Relaxed crystal structures

Fe2SeS (P4mm), relaxed in r2SCAN+rVV10:
{"group": "P4mm", "cell": {"a": 3.865, "c": 5.262}, "sites": [["Fe", "2c", 0.5, 0, 0], ["Se", "1a", 0, 0, 0.277], ["S", "1b", 0.5, 0.5, 0.7658]]}

CoFeSe2 (P-4m2), relaxed in r2SCAN+rVV10:
{"group": "P-4m2", "cell": {"a": 3.844, "c": 5.468}, "sites": [["Fe", "1a", 0, 0, 0], ["Co", "1b", 0.5, 0.5, 0], ["Se", "2g", 0, 0.5, 0.262]]}

Fe2OSe (P4/mmm), relaxed in r2SCAN+rVV10:
{"group": "P4/mmm", "cell": {"a": 3.926, "c": 3.683}, "sites": [["Fe", "2e", 0, 0.5, 0.5], ["O", "1b", 0, 0, 0.5], ["Se", "1c", 0.5, 0.5, 0]]}

SrFe2Se4 (I4/m), relaxed in r2SCAN+rVV10:
{"group": "I4/m", "cell": {"a": 7.827, "c": 5.64}, "sites": [["Sr", "2a", 0, 0, 0], ["Fe", "4d", 0, 0.5, 0.25], ["Se", "8h", 0.3616, 0.1967, 0]]}

SrFe2Se4 (I422), relaxed in r2SCAN+rVV10:
{"group": "I422", "cell": {"a": 7.809, "c": 5.852}, "sites": [["Sr", "2a", 0, 0, 0], ["Fe", "4c", 0, 0.5, 0], ["Se", "8j", 0.1682, 0.6682, 0.25]]}

PbFe2Se4 (I4/m), relaxed in r2SCAN+rVV10:
{"group": "I4/m", "cell": {"a": 7.744, "c": 5.74}, "sites": [["Pb", "2a", 0, 0, 0], ["Fe", "4d", 0, 0.5, 0.25], ["Se", "8h", 0.3524, 0.1907, 0]]}

PbFe2Se4 (I422), relaxed in r2SCAN+rVV10:
{"group": "I422", "cell": {"a": 7.744, "c": 5.817}, "sites": [["Pb", "2a", 0, 0, 0], ["Fe", "4c", 0, 0.5, 0], ["Se", "8j", 0.1696, 0.6696, 0.25]]}
